Relaxed structures: Sr0.5Pb0.5HfO3/La0.5Y0.5ScO3 on Sr0.5Pb0.5HfO3(001)

Each layer is strained to the substrate's lattice, and an alloy is one ordered cell. In a superlattice, the layers' middles were held while the interfaces relaxed.

Bulk La0.5Y0.5ScO3, strained in its (001) plane, started from a⁻a⁻c⁺ tilts (La0.5Y0.5ScO3), relaxed in r2SCAN:
{"group": "P2_1/m", "cell": {"a": 5.797, "b": 7.854, "c": 5.797, "beta": 90.0}, "sites": [["La", "2e", 0.4943, 0.25, 0.0479], ["O", "2e", 0.101, 0.75, 0.0617], ["O", "2e", 0.3744, 0.75, 0.5326], ["O", "4f", 0.1924, 0.0621, 0.3101], ["O", "4f", 0.3012, 0.0513, 0.8025], ["Sc", "2a", 0, 0, 0], ["Sc", "2d", 0.5, 0, 0.5], ["Y", "2e", 0.0084, 0.25, 0.5509]]}

Bulk La0.5Y0.5ScO3, strained in its (001) plane, started from a⁻a⁻c⁻ tilts (La0.5Y0.5ScO3), relaxed in r2SCAN:
{"group": "P2/c", "cell": {"a": 5.797, "b": 5.797, "c": 7.895, "beta": 90.26}, "sites": [["La", "2e", 0, 0.4914, 0.75], ["O", "2e", 0, 0.0843, 0.75], ["O", "2f", 0.5, 0.3939, 0.75], ["O", "4g", 0.1916, 0.3101, 0.0365], ["O", "4g", 0.3161, 0.1847, 0.4521], ["Sc", "2a", 0, 0, 0], ["Sc", "2b", 0.5, 0.5, 0], ["Y", "2f", 0.5, 0.0125, 0.75]]}

A superlattice of the two layers (13 Hf, 5 La, 72 O, 6 Pb, 11 Sc, 7 Sr and 6 Y atoms), relaxed in r2SCAN:
120
Lattice="5.797 0 0 0 5.797 0 0 0 48.2289" pbc="T T T"
O 4.169 1.311 0.461
O 4.603 4.085 0.506
O 0.567 0.313 1.977
Y 5.729 2.546 1.97
O 2.197 3.066 1.973
La 2.927 5.584 1.959
O 4.696 3.991 3.449
O 4.082 1.168 3.522
Sc 2.915 2.919 3.939
Sc 0.005 5.777 3.931
O 1.77 4.664 4.324
O 1.128 1.797 4.406
La 2.867 0.283 5.897
O 3.63 2.708 5.896
Y 0.049 3.185 5.89
O 5.212 5.433 5.894
O 1.115 1.798 7.367
O 1.746 4.652 7.451
Sc 0 0 7.854
Sc 2.898 2.898 7.854
O 4.051 1.145 8.257
O 4.682 3.999 8.342
O 0.586 0.358 9.818
Y 5.748 2.604 9.818
O 2.171 3.087 9.818
La 2.932 5.519 9.818
O 4.682 3.999 11.294
O 4.051 1.145 11.378
Sc 0 0 11.781
Sc 2.898 2.898 11.781
O 1.746 4.652 12.184
O 1.115 1.798 12.269
La 2.865 0.278 13.745
O 3.626 2.71 13.745
Y 0.049 3.193 13.745
O 5.211 5.439 13.745
O 1.112 1.796 15.217
O 1.74 4.652 15.31
Sc 5.792 0.008 15.716
Sc 2.892 2.897 15.719
O 4.031 1.132 16.107
O 4.67 4.005 16.238
O 0.581 0.367 17.681
Y 5.741 2.619 17.722
O 2.174 3.087 17.682
La 2.927 5.523 17.689
O 4.052 1.178 19.221
O 4.667 4.008 19.238
Sc 5.794 0.04 19.649
Sc 2.864 2.885 19.657
O 1.636 4.576 20.049
O 1.066 1.825 20.093
Y 0.052 3.278 21.471
Sr 2.848 0.216 21.597
O 3.584 2.809 21.658
O 5.281 5.509 21.655
O 1.15 1.72 23.137
O 1.527 4.483 23.232
Hf 5.741 0.093 23.611
Hf 2.88 2.917 23.598
O 4.031 1.199 23.921
O 4.458 4.202 23.988
O 2.514 2.976 25.669
Pb 5.737 3.051 25.658
O 0.397 5.724 25.66
Sr 2.927 5.664 25.733
O 4.49 4.203 27.409
O 4.147 1.249 27.496
Hf 0.001 0.036 27.733
Hf 2.889 2.893 27.729
O 1.622 4.518 28.005
O 1.324 1.572 28.051
Sr 2.871 0.124 29.789
O 3.286 2.872 29.784
Pb 0.035 3.038 29.785
O 5.41 5.681 29.782
O 1.295 1.605 31.513
O 1.647 4.544 31.587
Hf 0 0 31.841
Hf 2.898 2.898 31.841
O 4.15 1.253 32.095
O 4.502 4.192 32.17
O 0.391 0.072 33.89
Pb 5.75 2.822 33.89
O 2.515 2.939 33.89
Sr 2.923 5.671 33.89
O 4.502 4.192 35.61
O 4.15 1.253 35.684
Hf 0 0 35.938
Hf 2.898 2.898 35.938
O 1.647 4.544 36.192
O 1.295 1.605 36.267
Sr 2.874 0.126 37.987
O 3.282 2.858 37.987
Pb 0.047 2.975 37.987
O 5.406 5.725 37.987
O 1.283 1.62 39.707
O 1.647 4.558 39.782
Hf 2.901 2.909 40.035
Hf 5.792 5.784 40.031
O 4.156 1.271 40.29
O 4.482 4.215 40.353
O 0.384 0.152 42.08
Pb 5.763 2.7 42.091
O 2.498 2.93 42.075
Sr 2.919 5.687 42.08
O 4.194 1.321 43.826
O 4.434 4.267 43.829
Hf 2.896 2.913 44.112
Hf 5.793 5.753 44.134
O 1.313 1.599 44.417
O 1.645 4.561 44.353
Sr 2.881 0.133 46.105
O 5.408 0.181 46.175
Pb 0.023 2.673 46.184
O 3.233 2.789 46.186
O 1.213 1.74 47.976
O 1.85 4.706 47.985
Hf 2.885 2.917 48.213
Sc 0.055 5.724 48.209
